Relaxed crystal structures

CaCu6O8 (Fm-3m), relaxed in r2SCAN:
{"group": "Fm-3m", "cell": {"a": 9.156}, "sites": [["Ca", "4a", 0, 0, 0], ["Cu", "24d", 0, 0.25, 0.25], ["O", "32f", 0.1458, 0.1458, 0.1458]]}

Sr3Ti2O7 (I4/mmm), relaxed in r2SCAN:
{"group": "I4/mmm", "cell": {"a": 3.902, "c": 20.343}, "sites": [["Sr", "2a", 0, 0, 0], ["Sr", "4e", 0, 0, 0.1843], ["Ti", "4e", 0, 0, 0.4024], ["O", "2b", 0, 0, 0.5], ["O", "4e", 0, 0, 0.3064], ["O", "8g", 0, 0.5, 0.0961]]}

NiCrO4 (Cmcm), relaxed in r2SCAN:
{"group": "Cmcm", "cell": {"a": 5.45, "b": 8.145, "c": 6.123}, "sites": [["Ni", "4a", 0, 0, 0], ["Cr", "4c", 0, 0.3569, 0.25], ["O", "8f", 0, 0.2412, 0.0366], ["O", "8g", 0.2559, 0.4749, 0.25]]}

Ni3V2O8 (Cmce), relaxed in r2SCAN:
{"group": "Cmce", "cell": {"a": 5.876, "b": 11.369, "c": 8.194}, "sites": [["Ni", "4a", 0, 0, 0], ["Ni", "8e", 0.25, 0.1299, 0.25], ["V", "8f", 0, 0.1245, 0.6183], ["O", "8f", 0, -0.0004, 0.2456], ["O", "8f", 0, 0.2478, 0.2305], ["O", "16g", 0.236, 0.1185, 0.4977]]}

Y2V2O7 (Fd-3m), relaxed in r2SCAN:
{"group": "Fd-3m", "origin": 2, "cell": {"a": 9.996}, "sites": [["Y", "16c", 0, 0, 0], ["V", "16d", 0.5, 0.5, 0.5], ["O", "8a", 0.125, 0.125, 0.125], ["O", "48f", 0.4204, 0.125, 0.125]]}
